Relaxed structures: AgMg(110) on Ta2C(01−11) (anti-CdI2 structure)

The metal film is strained to fit the substrate, and the learned potential PET-MAD placed it. DFT then relaxed the substrate's upper half and the film's two nearest planes, with the rest of the film rigid.

The substrate's slab alone (20 C and 40 Ta atoms), relaxed in r2SCAN+rVV10:
60
Lattice="-7.757 5.6171 0 -7.757 -5.6171 0 0 0 27.9186" pbc="T T F"
C -10.86 -3.072 5.5
C -7.757 -3.072 5.5
C -4.654 -3.072 5.5
C -9.308 2.545 5.5
C -6.205 2.545 5.5
Ta -13.962 1.054 5.564
Ta -10.86 1.054 5.564
Ta -7.757 1.054 5.564
Ta -4.654 1.054 5.564
Ta -1.551 1.054 5.564
Ta -12.411 -1.593 5.847
Ta -9.308 -1.593 5.847
Ta -6.206 -1.593 5.847
Ta -3.103 -1.593 5.847
Ta -7.757 4.025 5.847
Ta -10.86 -3.292 7.819
Ta -7.757 -3.292 7.819
Ta -4.654 -3.292 7.819
Ta -9.309 2.325 7.819
Ta -6.206 2.325 7.819
C -12.411 -1.761 7.987
C -9.309 -1.761 7.987
C -6.206 -1.761 7.987
C -3.103 -1.761 7.987
C -7.757 3.856 7.987
Ta -13.963 -0.232 8.175
Ta -10.86 -0.232 8.175
Ta -7.757 -0.232 8.175
Ta -4.654 -0.232 8.175
Ta -1.551 -0.232 8.175
Ta -12.411 -2.004 10.16
Ta -9.309 -2.004 10.16
Ta -6.206 -2.004 10.16
Ta -3.103 -2.004 10.16
Ta -7.757 3.613 10.16
C -13.963 -0.475 10.347
C -10.86 -0.475 10.347
C -7.757 -0.475 10.347
C -4.654 -0.475 10.347
C -1.551 -0.475 10.347
Ta -7.757 -4.561 10.515
Ta -12.411 1.056 10.515
Ta -9.308 1.056 10.515
Ta -6.205 1.056 10.515
Ta -3.102 1.056 10.515
Ta -13.962 -0.644 12.488
Ta -10.86 -0.644 12.488
Ta -7.757 -0.644 12.488
Ta -4.654 -0.644 12.488
Ta -1.551 -0.644 12.488
C -7.757 -4.781 12.835
Ta -9.309 -3.29 12.77
Ta -6.206 -3.29 12.77
C -12.411 0.836 12.835
C -9.308 0.836 12.835
C -6.206 0.836 12.835
C -3.103 0.836 12.835
Ta -10.86 2.327 12.77
Ta -7.757 2.327 12.77
Ta -4.654 2.328 12.77

The strained film alone (24 Ag and 24 Mg atoms), relaxed in r2SCAN+rVV10:
48
Lattice="-7.757 5.6171 0 -7.757 -5.6171 0 0 0 27.9186" pbc="T T F"
Mg -9.069 -4.432 14.822
Mg -11.654 -2.56 14.822
Mg -3.897 -2.56 14.822
Mg -14.24 -0.687 14.822
Mg -6.483 -0.687 14.822
Mg -9.069 1.185 14.822
Ag -6.482 -3.496 15.147
Ag -9.067 -1.623 15.147
Ag -11.653 0.249 15.147
Ag -3.896 0.249 15.147
Ag -6.482 2.121 15.147
Ag -9.067 3.994 15.147
Ag -7.781 -5.371 17.273
Ag -10.367 -3.499 17.273
Ag -12.952 -1.626 17.273
Ag -5.195 -1.626 17.273
Ag -7.781 0.246 17.273
Ag -10.367 2.118 17.273
Mg -7.779 -2.565 17.428
Mg -10.365 -0.692 17.428
Mg -2.608 -0.692 17.428
Mg -12.95 1.18 17.428
Mg -5.193 1.18 17.428
Mg -7.779 3.053 17.428
Mg -9.072 -4.435 19.745
Ag -6.486 -3.499 19.745
Mg -11.657 -2.563 19.745
Mg -3.9 -2.563 19.745
Ag -9.072 -1.626 19.745
Mg -14.243 -0.69 19.745
Mg -6.486 -0.69 19.745
Ag -11.657 0.246 19.745
Ag -3.9 0.246 19.745
Mg -9.072 1.182 19.745
Ag -6.486 2.118 19.745
Ag -9.072 3.991 19.745
Ag -7.779 -5.371 22.07
Ag -10.364 -3.499 22.07
Mg -7.779 -2.563 22.07
Ag -12.95 -1.626 22.07
Ag -5.193 -1.626 22.07
Mg -10.364 -0.69 22.07
Mg -2.607 -0.69 22.07
Ag -7.779 0.246 22.07
Mg -12.95 1.182 22.07
Mg -5.193 1.182 22.07
Ag -10.364 2.118 22.07
Mg -7.779 3.055 22.07
